Relaxed crystal structures

K2ReI6 (P21/c), relaxed in r2SCAN:
{"group": "P2_1/c", "cell": {"a": 7.903, "b": 8.199, "c": 13.728, "beta": 124.8}, "sites": [["K", "4e", 0.2737, 0.0732, 0.75], ["Re", "2a", 0, 0, 0], ["I", "4e", 0.1652, 0.0028, 0.2381], ["I", "4e", 0.2193, 0.721, 0.0317], ["I", "4e", 0.3211, 0.1882, 0.0384]]}

K2ReCl6 (P21/c), relaxed in r2SCAN:
{"group": "P2_1/n", "cell": {"a": 6.984, "b": 7.01, "c": 9.947, "beta": 89.74}, "sites": [["K", "4e", 0.5093, 0.0366, 0.751], ["Re", "2a", 0, 0, 0], ["Cl", "4e", 0.9549, -0.0012, 0.236], ["Cl", "4e", 0.2035, 0.7315, 0.0196], ["Cl", "4e", 0.2671, 0.2049, 0.0246]]}

K2ReBr6 (P21/c), relaxed in PBE:
{"group": "P2_1/n", "cell": {"a": 7.528, "b": 7.779, "c": 10.603, "beta": 89.79}, "sites": [["K", "4e", 0.5169, 0.0663, 0.7505], ["Re", "2a", 0, 0, 0], ["Br", "4e", 0.9331, 0.0045, 0.2343], ["Br", "4e", 0.1859, 0.7308, 0.0307], ["Br", "4e", 0.2722, 0.1862, 0.0365]]}

KReCl5 (C2/c), relaxed in r2SCAN:
{"group": "C2/c", "cell": {"a": 11.351, "b": 8.478, "c": 9.099, "beta": 111.74}, "sites": [["K", "4e", 0, 0.53, 0.25], ["Re", "4a", 0, 0, 0], ["Cl", "4e", 0, 0.9006, 0.25], ["Cl", "8f", 0.9139, 0.2463, 0.0208], ["Cl", "8f", 0.203, 0.1035, 0.127]]}

KAgReCl6 (P42/mmc), relaxed in r2SCAN:
{"group": "P4_2/mmc", "cell": {"a": 7.177, "c": 9.94}, "sites": [["K", "2f", 0.5, 0.5, 0.25], ["Ag", "2a", 0, 0, 0], ["Re", "2c", 0, 0.5, 0], ["Cl", "4i", 0, 0.5, 0.2359], ["Cl", "8q", 0.2423, 0.2732, 0]]}

KReCl6 (C2/c), relaxed in r2SCAN:
{"group": "C2/c", "cell": {"a": 11.543, "b": 6.228, "c": 11.835, "beta": 101.23}, "sites": [["K", "4e", 0, 0.0798, 0.25], ["Re", "4c", 0.25, 0.25, 0], ["Cl", "8f", 0.2089, 0.4002, 0.1678], ["Cl", "8f", 0.1474, -0.0587, 0.0304], ["Cl", "8f", 0.4224, 0.1049, 0.1045]]}

KReBr4Cl2 (C2/c), relaxed in r2SCAN:
{"group": "C2/c", "cell": {"a": 11.95, "b": 6.601, "c": 12.084, "beta": 99.78}, "sites": [["K", "4e", 0, 0.0799, 0.25], ["Re", "4c", 0.25, 0.25, 0], ["Cl", "8f", 0.2045, 0.3784, 0.1667], ["Br", "8f", 0.1469, 0.9309, 0.0259], ["Br", "8f", 0.4268, 0.1033, 0.1057]]}

KReCl6 (P42/m), relaxed in PBE:
{"group": "P4_2/m", "cell": {"a": 6.322, "c": 12.202}, "sites": [["K", "2f", 0.5, 0.5, 0.25], ["Re", "2a", 0, 0, 0], ["Cl", "4j", 0.3028, 0.212, 0], ["Cl", "8k", 0.8545, 0.2141, 0.135]]}

KReCl6 (P42/m), relaxed in r2SCAN:
{"group": "P4_2/m", "cell": {"a": 6.197, "c": 11.786}, "sites": [["K", "2f", 0.5, 0.5, 0.25], ["Re", "2a", 0, 0, 0], ["Cl", "4j", 0.3122, 0.2114, 0], ["Cl", "8k", 0.8579, 0.2208, 0.1387]]}
